Relaxed surfaces of La3In5O12 (Ia-3d)

Miller indices refer to the conventional cell with roughly a = 13.5 Å. A slab's termination, or an adsorbate's site, needn't be the most stable one. Unless it was free, the lattice is the bulk crystal's, which may come from another functional.

A (100) slab (40 In, 24 La and 96 O atoms), relaxed in r2SCAN with the first 68 atoms held:
160
Lattice="13.3684 0 0 0 13.3684 0 0 0 29.0084" pbc="T T F"
O 11.359 0.323 12.048
O 2.01 6.361 12.048
O 8.694 7.007 12.048
O 4.675 13.045 12.048
O 0.785 2.01 12.51
O 12.584 4.675 12.51
O 5.899 8.694 12.51
O 7.469 11.359 12.51
In 0 0 12.833
In 6.684 0 12.833
La 3.342 1.671 12.833
In 10.026 1.671 12.833
In 3.342 5.013 12.833
La 10.026 5.013 12.833
In 0 6.684 12.833
In 6.684 6.684 12.833
La 3.342 8.355 12.833
In 10.026 8.355 12.833
In 3.342 11.697 12.833
La 10.026 11.697 12.833
O 5.899 2.01 13.156
O 7.469 4.675 13.156
O 0.785 8.694 13.156
O 12.584 11.359 13.156
O 8.694 0.323 13.618
O 4.675 6.361 13.618
O 11.359 7.007 13.618
O 2.01 13.045 13.618
O 10.811 3.019 14.166
O 2.557 3.665 14.166
O 9.242 9.703 14.166
O 4.127 10.349 14.166
La 0 3.342 14.504
In 6.684 3.342 14.504
In 0 10.026 14.504
La 6.684 10.026 14.504
O 13.045 0.785 14.843
O 0.323 5.899 14.843
O 7.007 7.469 14.843
O 6.361 12.584 14.843
O 3.665 1.333 15.39
O 9.703 5.352 15.39
O 3.019 8.017 15.39
O 10.349 12.036 15.39
O 8.017 2.557 15.852
O 5.352 4.127 15.852
O 12.036 9.242 15.852
O 1.333 10.811 15.852
La 1.671 0 16.175
In 5.013 0 16.175
La 8.355 0 16.175
In 11.697 0 16.175
In 3.342 3.342 16.175
In 10.026 3.342 16.175
In 1.671 6.684 16.175
La 5.013 6.684 16.175
In 8.355 6.684 16.175
La 11.697 6.684 16.175
In 3.342 10.026 16.175
In 10.026 10.026 16.175
O 1.333 2.557 16.498
O 12.036 4.127 16.498
O 5.352 9.242 16.498
O 8.017 10.811 16.498
O 10.349 1.333 16.96
O 3.019 5.352 16.96
O 9.703 8.017 16.96
O 3.665 12.036 16.96
In 0 10.026 7.698
La 0 3.342 7.98
O 6.547 7.195 8.201
O 6.822 12.858 8.201
O 0.241 1.045 8.264
O 13.128 5.639 8.264
O 10.459 8.084 8.732
O 2.91 11.968 8.732
O 9.845 1.371 8.896
O 3.523 5.313 8.896
O 1.349 9.18 8.984
O 12.019 10.873 8.984
O 5.283 2.396 9.246
O 8.085 4.288 9.246
In 1.621 0.011 9.422
In 8.335 0.038 9.375
In 5.034 6.646 9.375
In 11.747 6.673 9.422
La 8.311 6.752 9.529
La 5.057 13.301 9.529
La 11.687 0.083 9.592
In 3.496 3.318 9.619
In 9.872 3.366 9.619
La 1.681 6.602 9.592
In 10.088 9.963 9.61
In 3.28 10.09 9.61
O 11.978 2.813 9.716
O 1.39 3.871 9.716
O 8.22 9.198 10.041
O 5.149 10.854 10.041
O 3.621 8.031 10.129
O 9.748 12.022 10.129
O 2.926 1.329 10.277
O 10.442 5.355 10.277
O 13.084 7.472 10.808
O 0.284 12.581 10.808
O 7.104 0.777 10.872
O 6.265 5.908 10.872
La 6.684 3.342 10.965
In 6.684 10.026 11.065
In 0 3.342 11.181
La 0 10.026 11.186
O 9.236 3.042 11.584
O 4.133 3.642 11.584
O 10.933 9.722 11.566
O 2.435 10.331 11.566
O 6.385 0.812 17.409
O 6.983 5.872 17.409
O 0.255 7.391 17.46
O 13.113 12.662 17.46
La 6.684 3.342 17.804
In 6.684 10.026 17.804
In 0 3.342 17.966
La 0 10.026 18.097
O 4.121 3.003 18.228
O 9.248 3.681 18.228
O 2.586 9.673 18.202
O 10.782 10.38 18.202
O 4.647 6.985 18.779
O 8.722 13.068 18.779
O 12.431 1.959 19.146
O 0.937 4.725 19.146
In 6.66 0.023 19.334
O 2.081 0.636 19.258
O 11.288 6.048 19.258
In 6.708 6.661 19.334
O 7.151 8.688 19.275
O 6.217 11.365 19.275
La 10.022 1.666 19.42
La 3.347 5.019 19.42
In 13.332 0.043 19.459
In 0.037 6.641 19.459
La 10.157 8.343 19.498
La 3.211 11.709 19.498
In 3.345 8.386 19.634
In 10.024 11.666 19.634
O 12.453 8.515 19.706
O 0.916 11.538 19.706
O 7.308 1.909 19.768
O 6.061 4.775 19.768
In 3.738 1.734 19.876
In 9.63 4.95 19.876
O 4.778 0.008 20.242
O 8.59 6.676 20.242
O 2.042 6.932 20.195
O 11.326 13.121 20.195
O 4.395 9.751 20.759
O 8.973 10.302 20.759
La 6.684 10.026 21.048
In 6.684 3.342 21.109
O 4.57 3.078 21.234
O 8.798 3.606 21.234

A (110) slab (40 In, 24 La and 96 O atoms), relaxed in r2SCAN with the first 88 atoms held:
160
Lattice="11.5774 0 0 -3.8591 10.9153 0 0 0 34.5458" pbc="T T F"
O 7.198 0.636 12.22
O 6.309 10.279 12.22
In 1.93 2.729 12.546
In 7.718 2.729 12.546
In 0 8.186 12.546
In 5.789 8.186 12.546
O 8.239 4.822 12.873
O 5.268 6.093 12.873
O 1.036 0.9 13.33
O 0.894 10.016 13.33
O 3.729 1.852 13.412
O -1.8 9.063 13.412
In 10.613 0.682 13.728
O 9.518 2.417 13.739
La -0.965 4.775 13.728
La 2.894 6.14 13.728
O 3.989 8.498 13.739
In 2.894 10.233 13.728
O 1.409 4.058 14.196
O 0.521 6.857 14.196
O 6.825 2.965 14.522
O 6.682 7.95 14.522
La 2.894 0 14.91
In 4.824 2.729 14.91
La 6.753 5.458 14.91
In -2.894 8.186 14.91
O 4.38 4.694 15.297
O 9.127 6.221 15.297
O 10.151 0.048 15.623
O 3.356 10.868 15.623
La 8.683 2.047 16.091
In 0.965 3.411 16.091
O -1.036 3.865 16.08
O 2.965 7.051 16.08
In 0.965 7.504 16.091
La 4.824 8.869 16.091
O 4.362 1.405 16.407
O -2.432 9.511 16.407
O 1.427 1.452 16.49
O 0.503 9.463 16.49
O 7.848 4.269 16.946
O 5.659 6.646 16.946
In 0 0 17.273
In 5.789 0 17.273
In -1.93 5.458 17.273
In 3.859 5.458 17.273
O 2.059 4.269 17.599
O -0.13 6.646 17.599
O 10.151 1.405 18.139
O 7.215 1.452 18.056
O 3.356 9.511 18.139
O 6.291 9.463 18.056
La 2.894 2.047 18.455
In 6.753 3.411 18.455
O 4.753 3.865 18.465
O 8.754 7.051 18.465
In 6.753 7.504 18.455
La -0.965 8.869 18.455
O 4.362 0.048 18.922
O -2.432 10.868 18.922
O -1.409 4.694 19.249
O 3.339 6.221 19.249
La 8.683 0 19.636
In -0.965 2.729 19.636
La 0.965 5.458 19.636
In 2.894 8.186 19.636
O 1.036 2.965 20.023
O 0.894 7.95 20.023
O 7.198 4.058 20.35
O 6.309 6.857 20.35
In 4.824 0.682 20.818
O 3.729 2.417 20.807
La 4.824 4.775 20.818
La 8.683 6.14 20.818
O -1.8 8.498 20.807
In -2.894 10.233 20.818
O 9.518 1.852 21.133
O 3.989 9.063 21.133
O 6.825 0.9 21.216
O 6.682 10.016 21.216
O 2.45 4.822 21.673
O -0.521 6.093 21.673
In 1.93 2.729 21.999
In 7.718 2.729 21.999
In 0 8.186 21.999
In 5.789 8.186 21.999
O 1.409 0.636 22.326
O 0.521 10.279 22.326
O 5.306 6.579 7.538
O 10.708 2.393 8.008
In 3.614 5.676 8.056
In 11.27 0.486 8.268
O 1.915 4.433 8.38
O -0.778 7.142 8.425
O 5.863 10.04 8.406
O -2.808 9.867 8.671
O 2.294 7.066 8.802
La 6.488 7.882 8.868
In -1.012 8.986 8.919
O 4.653 4.091 9.148
La 7.32 3.738 9.168
In 2.801 3.261 9.739
O 9.401 4.776 9.717
La 0.431 5.865 9.848
O 2.442 10.386 9.909
In 10.541 2.924 10.038
O 6.756 5.668 10.136
In 2.749 8.395 10.237
O 11.131 0.896 10.349
La 4.847 10.886 10.39
O 8.548 2.335 10.521
O 4.813 8.341 10.597
O 2.639 1.535 10.755
O -0.489 9.564 10.811
O 6.031 2.972 11.245
In 5.102 4.833 11.239
In 8.584 6.123 11.233
O 7.685 8.041 11.216
La 4.868 0.669 11.358
O 0.31 3.732 11.421
La -2.87 10.266 11.381
O 3.061 4.404 11.619
O 1.731 7.309 11.668
O -1.023 6.461 11.84
O 4.766 6.461 22.706
O 8.85 4.404 22.926
O 7.52 7.309 22.878
O 6.099 3.732 23.125
La 10.657 0.669 23.187
La 2.919 10.266 23.165
O 0.242 2.972 23.301
In -0.687 4.833 23.306
In 2.796 6.123 23.313
O 1.896 8.041 23.33
O 5.299 9.564 23.735
O 8.427 1.535 23.791
O -0.975 8.341 23.948
O 2.76 2.335 24.024
O 5.342 0.896 24.197
La -0.942 10.886 24.156
In 8.538 8.395 24.309
O 0.967 5.668 24.41
In 4.753 2.924 24.508
O -3.346 10.386 24.636
La 6.22 5.865 24.697
In 8.59 3.261 24.807
O 3.613 4.776 24.829
La 1.531 3.738 25.378
O -1.136 4.091 25.398
In 4.777 8.986 25.627
O 8.083 7.066 25.743
La 0.699 7.882 25.678
O 2.981 9.867 25.874
O 5.011 7.142 26.121
O 0.074 10.04 26.14
O 7.704 4.433 26.166
In 5.482 0.486 26.278
O 4.919 2.393 26.538
In 9.403 5.676 26.489
O -0.482 6.579 27.008

A (100) slab (40 In, 24 La and 96 O atoms), relaxed in r2SCAN with the first 64 atoms held:
160
Lattice="13.3684 0 0 0 13.3684 0 0 0 28.6699" pbc="T T F"
O 2.01 0.323 12.048
O 11.359 6.361 12.048
O 4.675 7.007 12.048
O 8.694 13.045 12.048
O 12.584 2.01 12.51
O 0.785 4.675 12.51
O 7.469 8.694 12.51
O 5.899 11.359 12.51
In 0 0 12.833
In 6.684 0 12.833
In 3.342 1.671 12.833
La 10.026 1.671 12.833
La 3.342 5.013 12.833
In 10.026 5.013 12.833
In 0 6.684 12.833
In 6.684 6.684 12.833
In 3.342 8.355 12.833
La 10.026 8.355 12.833
La 3.342 11.697 12.833
In 10.026 11.697 12.833
O 7.469 2.01 13.156
O 5.899 4.675 13.156
O 12.584 8.694 13.156
O 0.785 11.359 13.156
O 4.675 0.323 13.618
O 8.694 6.361 13.618
O 2.01 7.007 13.618
O 11.359 13.045 13.618
O 2.557 3.019 14.166
O 10.811 3.665 14.166
O 4.127 9.703 14.166
O 9.242 10.349 14.166
La 0 3.342 14.504
In 6.684 3.342 14.504
In 0 10.026 14.504
La 6.684 10.026 14.504
O 0.323 0.785 14.843
O 13.045 5.899 14.843
O 6.361 7.469 14.843
O 7.007 12.584 14.843
O 9.703 1.333 15.39
O 3.665 5.352 15.39
O 10.349 8.017 15.39
O 3.019 12.036 15.39
O 5.352 2.557 15.852
O 8.017 4.127 15.852
O 1.333 9.242 15.852
O 12.036 10.811 15.852
In 1.671 0 16.175
La 5.013 0 16.175
In 8.355 0 16.175
La 11.697 0 16.175
In 3.342 3.342 16.175
In 10.026 3.342 16.175
La 1.671 6.684 16.175
In 5.013 6.684 16.175
La 8.355 6.684 16.175
In 11.697 6.684 16.175
In 3.342 10.026 16.175
In 10.026 10.026 16.175
O 12.036 2.557 16.498
O 1.333 4.127 16.498
O 8.017 9.242 16.498
O 5.352 10.811 16.498
In 6.684 3.342 7.479
In 0 10.026 7.479
La 0 3.342 7.993
La 6.684 10.026 7.993
O 13.087 1.054 8.255
O 0.282 5.63 8.255
O 6.966 7.738 8.255
O 6.403 12.314 8.255
O 3.586 1.343 8.806
O 9.783 5.342 8.806
O 3.099 8.027 8.806
O 10.27 12.026 8.806
O 7.982 2.501 9.05
O 5.387 4.184 9.05
O 12.071 9.185 9.05
O 1.297 10.868 9.05
In 11.702 0.021 9.387
In 1.666 6.663 9.387
In 8.351 6.705 9.387
In 5.018 13.347 9.387
La 1.639 0.027 9.618
In 3.532 3.312 9.584
In 9.836 3.372 9.584
La 5.045 6.711 9.618
La 11.729 6.657 9.618
In 3.152 9.996 9.584
In 10.217 10.056 9.584
La 8.323 13.341 9.618
O 1.414 2.818 9.708
O 11.955 3.867 9.708
O 5.27 9.502 9.708
O 8.098 10.551 9.708
O 10.299 1.34 10.136
O 3.069 5.344 10.136
O 9.753 8.024 10.136
O 3.615 12.028 10.136
O 6.345 0.748 10.771
O 7.023 5.937 10.771
O 0.339 7.432 10.771
O 13.029 12.621 10.771
In 0 3.342 11.195
La 6.684 3.342 11.176
La 0 10.026 11.176
In 6.684 10.026 11.195
O 4.203 3.01 11.525
O 9.165 3.675 11.525
O 2.481 9.694 11.525
O 10.888 10.359 11.525
O 3.076 1.303 16.856
O 10.293 5.381 16.856
O 3.609 7.987 16.856
O 9.76 12.066 16.856
O 6.974 0.844 17.373
O 6.395 5.84 17.373
O 13.079 7.529 17.373
O 0.289 12.524 17.373
In 0 3.342 17.952
In 6.684 10.026 17.952
O 9.241 2.996 18.124
La 6.684 3.342 18.068
O 4.127 3.688 18.124
O 10.812 9.68 18.124
La 0 10.026 18.068
O 2.557 10.372 18.124
O 11.4 0.47 18.754
O 1.969 6.215 18.754
O 8.653 7.154 18.754
O 4.716 12.899 18.754
O 0.883 1.827 18.924
O 12.486 4.857 18.924
O 5.802 8.511 18.924
O 7.567 11.542 18.924
In 6.745 0.037 19.356
In 6.623 6.648 19.356
In 13.307 6.721 19.356
In 0.061 13.332 19.356
La 3.332 1.639 19.483
La 10.036 5.045 19.483
La 3.352 8.323 19.483
La 10.016 11.73 19.483
In 10.008 1.761 19.615
In 3.361 4.923 19.615
In 10.045 8.445 19.615
In 3.324 11.607 19.615
O 5.797 1.846 19.732
O 7.571 4.839 19.732
O 0.887 8.53 19.732
O 12.481 11.523 19.732
O 8.701 0.29 20.103
O 4.667 6.394 20.103
O 11.351 6.975 20.103
O 2.017 13.078 20.103
O 10.51 3.287 20.805
O 2.858 3.397 20.805
O 9.542 9.971 20.805
O 3.826 10.081 20.805

A (211) slab (40 In, 24 La and 96 O atoms), relaxed in r2SCAN with the first 62 atoms held:
160
Lattice="11.5774 0 0 0 18.9058 0 0 0 27.1973" pbc="T T F"
O 4.895 12.987 11.46
O 10.684 15.372 11.46
O 9.518 0.866 11.718
O 3.729 8.587 11.718
La 2.894 3.545 11.913
La 8.683 5.908 11.913
In 2.894 12.998 11.913
In 8.683 15.361 11.913
O 3.729 1.193 12.284
O 9.518 8.26 12.284
O 8.612 11.429 12.359
O 2.823 16.93 12.359
In 1.93 0 12.595
In 7.718 0 12.595
In 10.613 2.363 12.595
In 4.824 7.09 12.595
In 1.93 9.453 12.595
In 7.718 9.453 12.595
In 10.613 11.816 12.595
In 4.824 16.543 12.595
O 1.036 1.976 12.832
O 6.825 7.477 12.832
O 5.918 10.645 12.907
O 0.13 17.713 12.907
In 6.753 3.545 13.278
In 0.965 5.908 13.278
La 6.753 12.998 13.278
La 0.965 15.361 13.278
O 0.13 10.319 13.472
O 5.918 18.04 13.472
O 4.753 3.534 13.731
O 10.541 5.919 13.731
O 7.198 1.649 13.925
O 1.409 7.803 13.925
O 11.075 13.313 13.92
O 2.432 13.396 13.872
O 5.286 15.045 13.92
O 8.221 14.963 13.872
O 2.059 4.4 14.136
O 7.848 5.053 14.136
O 2.823 10.236 14.425
O 8.612 18.122 14.425
La 4.824 1.182 14.642
O 10.168 2.751 14.56
O 4.38 6.702 14.56
La 10.613 8.271 14.642
In 4.824 10.635 14.642
In 10.613 17.724 14.642
O 2.45 0.326 14.688
O 8.239 9.126 14.688
La 0.965 2.363 15.324
In 3.859 4.726 15.324
In 9.648 4.726 15.324
La 6.753 7.09 15.324
La 0.965 11.816 15.324
O 5.286 12.53 15.277
In 3.859 14.179 15.324
In 9.648 14.179 15.324
O 11.075 15.829 15.277
La 6.753 16.543 15.324
O 8.221 12.53 15.372
O 2.432 15.829 15.372
In 3.101 13.049 8.221
In 8.889 15.31 8.221
O 1.09 13.062 8.342
O 6.879 15.296 8.342
O 3.281 11.1 8.62
O 9.069 17.258 8.62
O 9.846 13.663 8.666
O 4.057 14.696 8.666
O 10.479 1.237 9.025
O 4.691 8.216 9.025
O 6.373 12.079 9.242
O 0.585 16.28 9.242
O 10.232 10.007 9.276
O 4.444 18.352 9.276
La 0.886 10.957 9.391
La 6.675 17.401 9.391
In 0.802 1.566 9.525
In 6.591 7.887 9.525
O 1.387 3.472 9.611
O 7.176 5.981 9.611
La 8.618 11.821 9.839
In 5.852 14.078 9.792
In 0.064 14.281 9.792
La 2.829 16.538 9.839
La 8.645 2.128 9.987
O 4.494 3.02 9.988
O 10.283 6.432 9.988
La 2.856 7.325 9.987
In 5.769 4.576 10.143
In 11.558 4.877 10.143
O 7.243 9.541 10.425
La 4.887 10.704 10.415
La 10.676 17.655 10.415
O 1.455 18.818 10.425
In 4.762 1.013 10.513
In 10.551 8.44 10.513
O 6.853 0.765 10.588
O 1.064 8.688 10.588
O 11.112 12.343 10.682
O 5.324 16.016 10.682
O 7.655 13.847 11.021
O 1.866 14.512 11.021
O 10.113 3.764 11.122
O 4.325 5.689 11.122
O 7.325 3.821 11.284
O 1.536 5.631 11.284
O 2.418 11.093 11.297
O 8.206 17.266 11.297
O 11.083 0.342 15.839
O 5.295 9.111 15.839
O 3.349 2.773 16.029
O 9.138 6.68 16.029
O 10.679 10.236 16.102
In 8.652 10.607 16.098
In 2.863 17.752 16.098
O 4.891 18.122 16.102
La 8.72 1.275 16.156
La 2.932 8.178 16.156
O 11.527 4.278 16.331
O 5.738 5.175 16.331
O 11.178 13.423 16.63
O 5.39 14.936 16.63
O 6.383 1.801 16.691
O 0.594 7.652 16.691
O 2.524 13.171 16.824
O 8.313 15.188 16.824
O 8.756 3.491 16.892
O 2.967 5.962 16.892
La 6.615 13.16 17.234
La 0.826 15.199 17.234
O 1.563 10.329 17.448
O 7.352 18.03 17.448
In 6.72 3.742 17.576
In 0.931 5.711 17.576
O 7.369 10.909 17.612
O 1.58 17.45 17.612
O 1.076 1.768 17.724
O 6.864 7.684 17.724
In 5.582 0.256 17.843
In 11.371 9.197 17.843
In 5.85 9.511 17.895
In 0.062 18.848 17.895
In 3.084 11.536 17.958
In 8.872 16.822 17.958
O 9.892 1.059 18.246
In 3.072 2.723 18.193
In 8.861 6.73 18.193
O 4.103 8.394 18.246
O 4.979 11.519 18.413
O 10.768 16.84 18.413
O 3.873 0.804 18.65
La 10.861 3.315 18.565
La 5.073 6.138 18.565
O 9.662 8.649 18.65
O 4.841 3.823 18.653
O 10.629 5.629 18.653
O 1.571 4.131 18.835
O 7.36 5.322 18.835
